Relaxed structures from a DFT study of gaseous SnH2(tBu); name: (tert-butyl)dihydridotin

They can include metastable forms and fragments. An ion may have rearranged or come apart. Learned potentials proposed many of the starting structures.

The neutral form of SnH2(tBu) (4 C, 11 H and 1 Sn atoms, doublet), relaxed in ωB97X-D3(BJ):
16
pbc="F F F"
Sn -0.984 -1.676 0.914
H -1.123 -2.89 -0.307
H -2.584 -1.155 1.3
C 1.508 -0.434 -0.338
C 0.105 0.016 0.079
C -0.691 0.48 -1.148
C 0.184 1.138 1.117
H 2.054 0.405 -0.808
H 2.102 -0.774 0.527
H 1.474 -1.258 -1.07
H -0.186 1.344 -1.622
H -0.773 -0.312 -1.91
H -1.711 0.801 -0.88
H 0.751 0.83 2.01
H -0.817 1.462 1.447
H 0.693 2.021 0.688

The cation of SnH2(tBu) (4 C, 11 H and 1 Sn atoms, charge +1, singlet), relaxed in ωB97X-D3(BJ):
16
pbc="F F F"
Sn -1.15 -1.558 0.634
H -0.995 -3.124 0.001
H -2.487 -1.354 1.657
C 1.485 -0.46 -0.355
C 0.095 0.064 0.017
C -0.664 0.578 -1.223
C 0.149 1.126 1.12
H 2.077 0.376 -0.764
H 2.03 -0.852 0.518
H 1.446 -1.244 -1.128
H -0.107 1.435 -1.641
H -0.733 -0.176 -2.025
H -1.677 0.946 -0.983
H 0.669 0.765 2.021
H -0.851 1.485 1.409
H 0.714 1.995 0.742

The anion of SnH2(tBu) (4 C, 11 H and 1 Sn atoms, charge -1, singlet), relaxed in ωB97X-D3(BJ):
16
pbc="F F F"
Sn -0.844 -1.361 1.622
H -1.36 -2.57 0.395
H -2.42 -0.498 1.585
C 1.409 -0.64 -0.377
C 0.1 -0.003 0.093
C -0.816 0.223 -1.109
C 0.4 1.34 0.762
H 1.938 0.005 -1.116
H 2.101 -0.814 0.466
H 1.228 -1.616 -0.86
H -0.343 0.897 -1.862
H -1.055 -0.729 -1.612
H -1.773 0.677 -0.802
H 1.064 1.217 1.636
H -0.526 1.824 1.12
H 0.897 2.047 0.06

The neutral form of SnH(tBu) (4 C, 10 H and 1 Sn atoms, singlet), relaxed in ωB97X-D3(BJ):
15
pbc="F F F"
Sn -0.504 -1.592 -1.692
H -1.776 -2.271 -0.658
C -1.17 0.82 0.01
C 0.05 -0.086 -0.193
C 1.239 0.737 -0.702
C 0.414 -0.788 1.12
H -2.032 0.261 0.409
H -1.488 1.308 -0.931
H -0.94 1.634 0.725
H 1.521 1.518 0.03
H 2.13 0.108 -0.872
H 1.01 1.245 -1.654
H -0.435 -1.362 1.524
H 0.716 -0.049 1.888
H 1.264 -1.483 0.996

The cation of SnH(tBu) (4 C, 10 H and 1 Sn atoms, charge +1, doublet), relaxed in ωB97X-D3(BJ):
15
pbc="F F F"
Sn 2.021 -0.511 1.087
H 1.582 -2.167 1.442
C 0.157 1.6 -0.443
C 0.043 0.154 -0.032
C 0.098 -0.864 -1.15
C -0.928 -0.145 1.091
H 0.266 2.275 0.418
H 0.983 1.773 -1.149
H -0.78 1.88 -0.962
H 0.912 -0.667 -1.865
H 0.15 -1.905 -0.79
H -0.847 -0.783 -1.722
H -0.83 0.554 1.936
H -0.875 -1.186 1.449
H -1.953 -0.009 0.691

The anion of SnH(tBu) (4 C, 10 H and 1 Sn atoms, charge -1, doublet), relaxed in ωB97X-D3(BJ):
15
pbc="F F F"
Sn -0.469 -1.668 -1.733
H -1.821 -2.301 -0.719
C -1.156 0.834 0.028
C 0.041 -0.093 -0.192
C 1.228 0.723 -0.706
C 0.416 -0.757 1.134
H -2.032 0.273 0.395
H -1.457 1.335 -0.909
H -0.925 1.63 0.774
H 1.524 1.518 0.016
H 2.113 0.084 -0.877
H 0.993 1.218 -1.665
H -0.42 -1.358 1.529
H 0.687 -0.001 1.908
H 1.279 -1.435 1.017
